Relaxed surfaces of InTa4Se8 (R3m)

Miller indices refer to the conventional cell with roughly a = 7.4 Å, c = 18.6 Å. A slab's termination, or an adsorbate's site, needn't be the most stable one. Unless it was free, the lattice is the bulk crystal's, which may come from another functional.

A (01-12) slab (2 In, 16 Se and 8 Ta atoms, net moment 2 μB), relaxed in r2SCAN with the first 12 atoms held:
26
Lattice="7.4333 0 0 0 7.551 0 0 0 23.1888" pbc="T T F"
Ta 2.255 4.001 10.007
Ta 5.178 4.001 10.007
Se 3.717 1.935 10.293
Se 0 2.341 10.442
Se 0 5.625 10.382
Se 3.717 6.035 10.386
Se 1.659 3.992 12.747
Se 5.774 3.992 12.747
Se 1.952 0.198 12.808
Se 5.482 0.198 12.808
Ta 0 6.179 13.093
Ta 0 1.781 13.22
Se 2.122 0.189 7.319
Se 5.311 0.189 7.319
Se 1.843 3.961 7.441
Se 5.591 3.961 7.441
Ta 3.717 2.288 7.92
Ta 3.717 5.623 7.987
In 0 0.241 8.874
In 3.717 4.142 14.415
Ta 1.533 0.391 15.215
Ta 5.901 0.391 15.215
Se 0 5.923 15.644
Se 0 2.366 15.735
Se 3.717 1.903 15.793
Se 3.717 6.324 15.819

A (11-20) slab (3 In, 24 Se and 12 Ta atoms, net moment 3 μB), relaxed in r2SCAN:
39
Lattice="7.551 0 0 0.2335 10.5932 0 0 0 26.2368" pbc="T T F"
Se 3.891 8.866 7.357
Se 7.694 9.436 7.666
Ta 3.699 0.67 8.138
Ta 2.116 9.343 9.166
Se 1.713 6.645 9.335
Se 6.117 6.723 9.29
Ta 5.546 9.444 9.293
Se 5.768 1.412 9.355
Se 1.702 1.316 9.526
In 3.948 5.831 10.038
Ta 3.792 1.02 10.888
Se 7.525 3.843 11.11
Se 7.661 9.045 11.06
Se 3.838 9.12 11.271
Se 3.769 3.751 11.488
Ta 0.155 6.337 11.594
Se 5.46 1.377 13.118
Se 2.142 1.456 13.118
Ta 6.028 4.059 13.118
Ta 1.506 4.23 13.118
Se 5.654 6.588 13.118
Se 2.141 6.711 13.118
In 0.308 10.556 13.118
Ta 0.155 6.337 14.642
Se 3.769 3.751 14.749
Se 3.838 9.12 14.966
Se 7.525 3.843 15.127
Se 7.661 9.045 15.177
Ta 3.792 1.02 15.349
In 3.948 5.831 16.199
Se 1.702 1.316 16.711
Se 5.768 1.412 16.882
Se 1.713 6.645 16.902
Se 6.117 6.723 16.947
Ta 5.546 9.444 16.944
Ta 2.116 9.343 17.071
Ta 3.699 0.67 18.099
Se 7.694 9.436 18.571
Se 3.891 8.866 18.88

A (11-23) slab (4 In, 32 Se and 16 Ta atoms, net moment 3.4 μB), relaxed in r2SCAN with the first 20 atoms held:
52
Lattice="7.551 0 0 3.6587 12.344 0 0 0 28.1869" pbc="T T F"
Ta 5.945 11.666 11.734
Ta 9.099 11.612 11.849
Se 7.65 0.969 12.133
Se 3.856 1.208 12.314
Se 6 7.174 12.529
Se 9.284 7.2 12.475
Ta 7.66 9.398 13.104
Se 3.856 4.396 13.829
Se 7.65 4.687 13.899
Se 5.594 10.595 13.989
Se 9.694 10.555 14.074
In 7.791 2.167 14.408
Ta 7.66 12.038 14.358
Ta 2.286 6.037 14.924
Ta 5.44 5.982 15.039
Se 7.65 7.684 15.323
Se 3.856 7.922 15.504
Se 2.341 1.544 15.719
Se 5.625 1.57 15.665
Ta 4.001 3.768 16.293
Se 3.876 3.815 7.409
Se 7.654 3.47 7.493
In 3.905 1.674 8.773
Ta 1.773 4.925 8.813
Ta 5.974 4.916 8.816
Se 3.876 6.604 8.905
Se 7.646 6.818 9.069
Se 1.75 0.519 9.278
Se 6.022 0.489 9.311
Ta 7.641 2.649 9.963
Se 7.521 10.029 10.619
Se 3.773 10.365 10.777
Se 2.132 3.813 10.97
Se 5.595 3.807 10.976
Ta 7.636 5.331 11.183
In 3.896 7.861 11.193
Se 3.817 11.278 16.869
Se 7.64 11.284 17.048
Se 1.956 4.984 17.207
Se 6.019 4.947 17.301
Ta 4.01 6.483 17.482
In 7.754 8.729 17.722
Ta 5.976 0.471 18.149
Ta 1.932 0.366 18.171
Se 3.965 2.1 18.661
Se 7.76 2.239 18.659
Se 9.952 8.137 18.967
Se 5.531 8.154 18.969
Ta 3.968 10.345 19.158
Se 9.37 11.351 20.233
Ta 0.238 0.393 20.359
Se 6.003 11.393 20.373

A (11-23) slab (4 In, 32 Se and 16 Ta atoms, net moment 2.6 μB), relaxed in r2SCAN with the first 20 atoms held:
52
Lattice="7.551 0 0 3.6587 12.344 0 0 0 28.1869" pbc="T T F"
Ta 5.945 11.666 11.734
Ta 9.099 11.612 11.849
Se 7.65 0.969 12.133
Se 3.856 1.208 12.314
Se 6 7.174 12.529
Se 9.284 7.2 12.475
Ta 7.66 9.398 13.104
Se 3.856 4.396 13.829
Se 7.65 4.687 13.899
Se 5.594 10.595 13.989
Se 9.694 10.555 14.074
In 7.791 2.167 14.408
Ta 7.66 12.038 14.358
Ta 2.286 6.037 14.924
Ta 5.44 5.982 15.039
Se 7.65 7.684 15.323
Se 3.856 7.922 15.504
Se 2.341 1.544 15.719
Se 5.625 1.57 15.665
Ta 4.001 3.768 16.293
Se 3.878 3.812 7.41
Se 7.659 3.47 7.492
In 3.905 1.668 8.772
Ta 1.779 4.923 8.813
Ta 5.977 4.912 8.817
Se 3.879 6.603 8.904
Se 7.651 6.814 9.066
Se 1.749 0.516 9.276
Se 6.025 0.487 9.31
Ta 7.64 2.647 9.962
Se 7.524 10.027 10.619
Se 3.773 10.363 10.778
Se 2.131 3.812 10.973
Se 5.597 3.805 10.979
Ta 7.636 5.331 11.184
In 3.896 7.859 11.191
Se 3.844 11.321 16.851
Se 7.643 11.266 17.043
Se 1.959 4.991 17.218
Se 5.997 4.971 17.31
Ta 3.991 6.522 17.498
In 7.73 8.715 17.737
Ta 1.945 0.352 18.171
Ta 5.996 0.404 18.156
Se 3.985 2.105 18.613
Se 7.759 2.22 18.614
Se 5.497 8.191 18.963
Se 9.94 8.165 18.961
Ta 3.931 10.434 19.185
Se 9.344 11.393 20.315
Ta 0.219 0.438 20.37
Se 5.986 11.433 20.405

A (02-21) slab (4 In, 32 Se and 16 Ta atoms, net moment 3.9 μB), relaxed in r2SCAN with the first 20 atoms held:
52
Lattice="7.4333 0 0 -3.7166 12.6096 0 0 0 28.0376" pbc="T T F"
Ta 0 7.12 11.831
Se 1.659 4.99 12.435
Se 5.774 4.99 12.435
Se 0 11.61 12.606
Se 3.717 11.236 12.775
Ta -1.462 9.605 13.116
Ta 1.462 9.605 13.116
Ta 0 3.183 13.794
In 3.717 5.765 13.775
Se 1.952 1.573 14.085
Se 5.482 1.573 14.085
Se 0 7.85 14.244
Se 3.717 8.281 14.209
Ta 0 0.268 15.003
Se -2.058 10.747 15.607
Se 2.058 10.747 15.607
Se 0 4.758 15.778
Se 3.717 4.384 15.947
Ta 1.462 2.752 16.288
Ta 5.972 2.752 16.288
Se 1.641 2.395 7.832
Se 5.792 2.395 7.832
Ta 3.717 3.783 7.77
Ta 3.717 1.371 8.971
Se -1.56 11.774 9.158
Se 1.561 11.774 9.158
Se 3.717 5.667 9.433
Se 0 5.534 9.466
Ta 1.992 3.825 9.959
Ta 5.441 3.825 9.959
In 3.717 12.418 10.45
Ta 0 10.138 10.66
Se -1.918 8.462 10.852
Se 1.918 8.462 10.852
Se 0 2.364 11.105
Se 3.717 2.333 11.26
Ta 3.717 8.971 16.908
In 0 11.538 17.045
Se -1.815 7.275 17.137
Se 1.815 7.275 17.137
Se 3.717 1.447 17.311
Se 0 1.003 17.435
Ta 3.717 5.931 18.204
Se 2.048 3.893 18.8
Se 5.385 3.893 18.8
Se 3.717 10.465 18.982
Se 0 10.027 19.15
Ta -2.211 8.438 19.305
Ta 2.211 8.438 19.305
In 0 5.219 19.383
Se 3.717 6.808 20.608
Se 0 7.357 20.69
